Relaxed crystal structures

MgAg2In (Fm-3m), relaxed in PBE:
{"group": "Fm-3m", "cell": {"a": 6.768}, "sites": [["Mg", "4a", 0, 0, 0], ["Ag", "8c", 0.25, 0.25, 0.25], ["In", "4b", 0.5, 0.5, 0.5]]}

LaMgAg2 (Fm-3m), relaxed in PBE:
{"group": "Fm-3m", "cell": {"a": 7.271}, "sites": [["Mg", "4a", 0, 0, 0], ["Ag", "8c", 0.25, 0.25, 0.25], ["La", "4b", 0.5, 0.5, 0.5]]}

NdMgAg2 (Fm-3m), relaxed in PBE:
{"group": "Fm-3m", "cell": {"a": 7.16}, "sites": [["Mg", "4a", 0, 0, 0], ["Ag", "8c", 0.25, 0.25, 0.25], ["Nd", "4b", 0.5, 0.5, 0.5]]}

NdMgZn2 (Fm-3m), relaxed in PBE:
{"group": "Fm-3m", "cell": {"a": 6.982}, "sites": [["Mg", "4a", 0, 0, 0], ["Zn", "8c", 0.25, 0.25, 0.25], ["Nd", "4b", 0.5, 0.5, 0.5]]}

SmMgAu2 (Fm-3m), relaxed in PBE:
{"group": "Fm-3m", "cell": {"a": 7.038}, "sites": [["Mg", "4a", 0, 0, 0], ["Au", "8c", 0.25, 0.25, 0.25], ["Sm", "4b", 0.5, 0.5, 0.5]]}

CeMgAg2 (Fm-3m), relaxed in PBE:
{"group": "Fm-3m", "cell": {"a": 7.165}, "sites": [["Mg", "4a", 0, 0, 0], ["Ag", "8c", 0.25, 0.25, 0.25], ["Ce", "4b", 0.5, 0.5, 0.5]]}

DyMgCu2 (Fm-3m), relaxed in PBE:
{"group": "Fm-3m", "cell": {"a": 6.649}, "sites": [["Mg", "4a", 0, 0, 0], ["Cu", "8c", 0.25, 0.25, 0.25], ["Dy", "4b", 0.5, 0.5, 0.5]]}

SrMgAu2 (Fm-3m), relaxed in PBE:
{"group": "Fm-3m", "cell": {"a": 7.256}, "sites": [["Mg", "4a", 0, 0, 0], ["Au", "8c", 0.25, 0.25, 0.25], ["Sr", "4b", 0.5, 0.5, 0.5]]}

LaMgPd2 (Fm-3m), relaxed in PBE:
{"group": "Fm-3m", "cell": {"a": 7.01}, "sites": [["Mg", "4a", 0, 0, 0], ["Pd", "8c", 0.25, 0.25, 0.25], ["La", "4b", 0.5, 0.5, 0.5]]}
